Relaxed structures: In0.5Al0.1875Ga0.3125P/GaAs on GaAs(110)

Each layer is strained to the substrate's lattice, and an alloy is one quasirandom cell.

Bulk In0.5Al0.1875Ga0.3125P, strained in its (110) plane (3 Al, 5 Ga, 8 In and 16 P atoms), relaxed in r2SCAN+rVV10:
32
Lattice="7.9917 0 0 0 11.302 0 0 0 8.0173" pbc="T T T"
P 5.88 4.239 0.897
P 1.997 9.77 0.892
P 2.104 4.351 1.005
Ga 4.026 5.696 0.97
In 7.957 5.707 0.968
P 5.992 9.651 1.003
In 4.032 11.249 0.965
In 7.953 11.249 0.96
P 0.002 1.409 3.003
In 2.038 2.88 3.048
In 5.957 2.882 3.046
P 4.104 6.959 3.004
In 2.034 8.426 3.04
Al 5.959 8.417 3.041
P 3.997 1.291 3.115
P 7.886 7.067 3.113
P 1.994 4.462 5.014
Ga 4.022 5.709 5.04
Ga 7.96 5.72 5.044
P 5.883 9.769 5.014
Ga 4.029 11.245 5.046
In 7.955 11.249 5.048
P 5.991 4.355 5.121
P 2.103 9.883 5.121
P 4.108 1.411 6.901
P 0.004 7.174 6.906
P 7.882 1.532 7.013
In 2.035 2.88 6.98
Al 5.958 2.884 6.98
P 4.002 7.064 7.013
Ga 2.04 8.431 6.98
Al 5.966 8.426 6.985

A superlattice of the two layers (6 Al, 32 As, 42 Ga, 16 In and 32 P atoms), relaxed in r2SCAN:
128
Lattice="7.9917 0 0 0 11.302 0 0 0 32.0181" pbc="T T T"
P 2.1 4.233 0.928
P 5.893 4.198 0.935
P 1.996 9.743 0.944
Ga 4.013 5.613 1.016
In 7.977 5.628 1.03
In 4.017 11.224 1.036
In 7.967 11.226 0.991
P 5.993 9.658 1.073
P 0.002 1.372 3.04
In 2.038 2.834 3.038
P 4.098 6.891 3.039
In 5.956 2.833 3.081
In 2.036 8.369 3.071
Al 5.957 8.357 3.067
P 3.996 1.255 3.182
P 7.89 7.011 3.155
P 1.996 4.41 5.019
P 5.882 9.711 5.041
Ga 4.022 5.658 5.08
Ga 7.962 5.67 5.088
Ga 4.031 11.191 5.096
In 7.955 11.195 5.075
P 5.993 4.306 5.158
P 2.103 9.83 5.151
P 4.111 1.357 6.95
P 7.883 1.475 7.044
In 2.035 2.826 6.99
Al 5.961 2.83 7.012
P 4.002 7.016 7.046
P 0.006 7.122 6.952
Ga 2.039 8.383 7.014
Al 5.968 8.375 7.012
P 5.882 4.186 8.943
P 1.998 9.722 8.943
P 2.105 4.295 9.037
Ga 4.026 5.641 9.009
In 7.959 5.652 9.031
P 5.995 9.604 9.042
In 4.033 11.201 9.035
In 7.955 11.204 9.02
P 4.106 6.899 11.041
P 0.003 1.368 11.066
In 2.039 2.838 11.092
In 5.957 2.837 11.094
In 2.035 8.367 11.081
Al 5.962 8.357 11.064
P 3.997 1.246 11.187
P 7.886 7.007 11.185
P 5.888 9.72 13.014
P 1.997 4.411 13.07
Ga 4.024 5.663 13.084
Ga 7.961 5.671 13.132
Ga 4.029 11.192 13.117
In 7.954 11.196 13.104
P 5.993 4.295 13.179
P 2.096 9.832 13.151
P 4.102 1.343 14.996
In 2.02 2.805 15.019
Al 5.977 2.806 15.027
P -0.001 7.1 15.03
P 3.997 7.068 15.02
Ga 2.016 8.413 15.028
Al 5.977 8.409 14.987
P 7.889 1.428 15.11
Ga 4.014 0.028 16.962
Ga 7.971 0.032 17
As 5.984 4.284 16.989
Ga 4.006 5.733 16.983
Ga 7.975 5.732 16.973
As 1.997 9.923 16.976
As 5.993 9.885 16.968
As 1.999 4.357 17.102
As 3.996 1.454 18.966
As 7.99 1.454 18.997
Ga 1.997 2.875 19.034
Ga 5.993 2.878 18.992
As 4 7.13 18.995
As 7.985 7.123 18.989
Ga 1.996 8.538 18.993
Ga 5.994 8.537 19.007
Ga 0 0.056 21
Ga 3.994 0.054 20.979
As 1.998 4.283 21.025
As 5.992 4.285 20.992
Ga 0 5.697 20.981
Ga 3.995 5.699 20.987
As 1.997 9.942 20.996
As 5.994 9.949 21.004
As 0 1.466 22.997
As 3.995 1.463 22.984
Ga 1.999 2.877 23.019
Ga 5.992 2.877 22.994
As 3.996 7.11 22.992
As 7.99 7.112 22.979
Ga 1.999 8.523 22.99
Ga 5.992 8.525 22.999
Ga 3.997 0.045 24.978
Ga 7.99 0.043 24.985
As 1.998 4.293 25.01
As 5.994 4.29 24.994
Ga 3.997 5.706 25.001
Ga 7.99 5.705 24.98
As 1.998 9.937 24.989
As 5.993 9.932 25.007
As 3.997 1.458 26.973
As 7.991 1.452 26.98
Ga 1.997 2.867 26.996
Ga 5.994 2.868 26.988
As 0 7.123 26.971
As 3.995 7.124 27.004
Ga 1.997 8.536 26.997
Ga 5.994 8.535 27.026
Ga 0 0.057 28.988
Ga 3.996 0.053 28.972
As 1.999 4.29 28.985
As 5.992 4.295 28.978
Ga 0 5.697 28.951
Ga 3.995 5.698 28.994
As 2.003 9.942 29.007
As 5.989 9.941 29.046
As 4.001 1.479 30.947
As 7.988 1.52 30.946
As 0 7.131 30.915
Ga 2.018 2.905 31
Ga 5.976 2.904 30.988
As 3.998 7.059 31.03
Ga 2.014 8.492 30.988
Ga 5.98 8.49 31.04
